Relaxed structures from a DFT study of gaseous ZrCp(NMe2); name: (cyclopentadienyl)(dimethylamido)zirconium

They can include metastable forms and fragments. An ion may have rearranged or come apart. Learned potentials proposed many of the starting structures.

The neutral form of ZrCp(NMe2) (7 C, 11 H, 1 N and 1 Zr atoms, triplet), relaxed in ωB97X-D3(BJ):
20
pbc="F F F"
Zr -0.392 -0.173 0.203
C -2.844 0.555 -0.126
C -2.195 1.635 0.506
C -1.162 2.101 -0.353
C -1.179 1.296 -1.531
C -2.22 0.328 -1.382
H -3.672 -0.022 0.288
H -2.442 2.042 1.488
H -0.51 2.955 -0.167
H -0.553 1.436 -2.413
H -2.524 -0.409 -2.125
C 1.686 -1.125 1.698
N 1.478 -1.008 0.267
C 2.607 -1.451 -0.512
H 1.808 -2.172 2.042
H 2.554 -0.539 2.059
H 0.799 -0.73 2.258
H 2.396 -1.323 -1.585
H 3.525 -0.875 -0.275
H 2.838 -2.521 -0.338

The cation of ZrCp(NMe2) (7 C, 11 H, 1 N and 1 Zr atoms, charge +1, doublet), relaxed in ωB97X-D3(BJ):
20
pbc="F F F"
Zr -0.732 0.705 0.609
C 1.679 0.479 0.371
C 1.442 1.404 1.422
C 0.813 2.548 0.852
C 0.657 2.326 -0.545
C 1.196 1.045 -0.838
H 2.148 -0.499 0.481
H 1.732 1.275 2.466
H 0.516 3.45 1.393
H 0.24 3.025 -1.271
H 1.226 0.58 -1.824
C -0.168 -2.139 -0.926
N -0.831 -1.09 -0.176
C -2.19 -1.419 0.238
H -0.721 -2.372 -1.852
H -0.089 -3.063 -0.328
H 0.845 -1.816 -1.2
H -2.874 -1.578 -0.614
H -2.236 -2.289 0.915
H -2.653 -0.573 0.825

The anion of ZrCp(NMe2) (7 C, 11 H, 1 N and 1 Zr atoms, charge -1, quartet), relaxed in ωB97X-D3(BJ):
20
pbc="F F F"
Zr -0.642 -0.436 0.154
C -2.948 0.526 -0.313
C -2.285 1.374 0.618
C -1.138 1.928 -0.033
C -1.088 1.4 -1.362
C -2.205 0.523 -1.527
H -3.845 -0.061 -0.114
H -2.614 1.591 1.634
H -0.441 2.647 0.401
H -0.345 1.643 -2.123
H -2.464 -0.022 -2.435
C 2.122 -0.788 1.667
N 1.387 -1.007 0.447
C 2.204 -1.649 -0.55
H 2.508 -1.734 2.112
H 3.007 -0.124 1.52
H 1.478 -0.31 2.426
H 1.623 -1.824 -1.473
H 3.095 -1.038 -0.832
H 2.593 -2.638 -0.216
